Relaxed surfaces of Mo (Im-3m)

Miller indices refer to the conventional cell with roughly a = 3.1 Å. A slab's termination, or an adsorbate's site, needn't be the most stable one. Unless it was free, the lattice is the bulk crystal's, which may come from another functional.

A (110) slab (Mo4), relaxed in RPBE:
4
Lattice="2.7497 0 0 -0.9166 2.5924 0 0 0 21.3153" pbc="T T F"
Mo 0 0 7.383
Mo 0.917 1.296 9.527
Mo 0 0 11.789
Mo 0.917 1.296 13.933

A (110) slab with H added as an adsorbate (HMo24), relaxed in RPBE with the first 12 atoms held:
25
Lattice="3.6662 5.1848 0 -6.4159 2.5924 0 0 0 21.3153" pbc="T T F"
Mo 0 0 6.133
Mo -3.666 2.592 6.133
Mo -0.917 2.592 6.133
Mo 1.833 2.592 6.133
Mo -1.833 5.185 6.133
Mo 0.917 5.185 6.133
Mo -1.833 1.296 8.277
Mo 0.917 1.296 8.277
Mo -2.75 3.889 8.277
Mo 0 3.889 8.277
Mo 2.75 3.889 8.277
Mo -0.917 6.481 8.277
Mo -3.664 2.595 10.533
Mo -0.914 2.59 10.548
Mo -4.577 5.182 10.531
Mo -1.836 5.183 10.538
Mo 0.918 5.184 10.544
Mo 3.664 5.185 10.546
Mo -1.841 1.303 12.701
Mo -5.478 3.877 12.712
Mo -2.751 3.888 12.688
Mo -0.004 3.893 12.683
Mo -3.66 6.467 12.715
Mo -0.889 6.465 12.673
H -0.536 0.381 13.801

A (110) slab with H added as an adsorbate (HMo24), relaxed in RPBE with the first 12 atoms held:
25
Lattice="3.6662 5.1848 0 -6.4159 2.5924 0 0 0 21.3153" pbc="T T F"
Mo 0 0 6.133
Mo -3.666 2.592 6.133
Mo -0.917 2.592 6.133
Mo 1.833 2.592 6.133
Mo -1.833 5.185 6.133
Mo 0.917 5.185 6.133
Mo -1.833 1.296 8.277
Mo 0.917 1.296 8.277
Mo -2.75 3.889 8.277
Mo 0 3.889 8.277
Mo 2.75 3.889 8.277
Mo -0.917 6.481 8.277
Mo 0 0 10.539
Mo -3.664 2.589 10.549
Mo -0.914 2.588 10.548
Mo 1.833 2.592 10.503
Mo -1.835 5.189 10.548
Mo 0.914 5.188 10.549
Mo -1.85 1.303 12.697
Mo -5.48 3.912 12.703
Mo -2.748 3.89 12.689
Mo -0.002 3.887 12.689
Mo 2.73 3.865 12.703
Mo -0.899 6.474 12.697
H 0 0 13.778

A (110) slab with S added as an adsorbate (Mo24S), relaxed in RPBE with the first 12 atoms held:
25
Lattice="3.6662 5.1848 0 -6.4159 2.5924 0 0 0 21.3153" pbc="T T F"
Mo 0 0 6.133
Mo -3.666 2.592 6.133
Mo -0.917 2.592 6.133
Mo 1.833 2.592 6.133
Mo -1.833 5.185 6.133
Mo 0.917 5.185 6.133
Mo -1.833 1.296 8.277
Mo 0.917 1.296 8.277
Mo -2.75 3.889 8.277
Mo 0 3.889 8.277
Mo 2.75 3.889 8.277
Mo -0.917 6.481 8.277
Mo -0.918 2.593 10.535
Mo 0.92 5.182 10.461
Mo -0.005 0.007 10.559
Mo -3.665 2.592 10.567
Mo -4.581 5.183 10.564
Mo -1.823 5.177 10.561
Mo -1.876 1.216 12.698
Mo 0.073 3.955 12.7
Mo -3.645 6.47 12.692
Mo -0.936 6.492 12.68
Mo -5.488 3.887 12.753
Mo -2.746 3.888 12.764
S -1.049 2.689 14.413
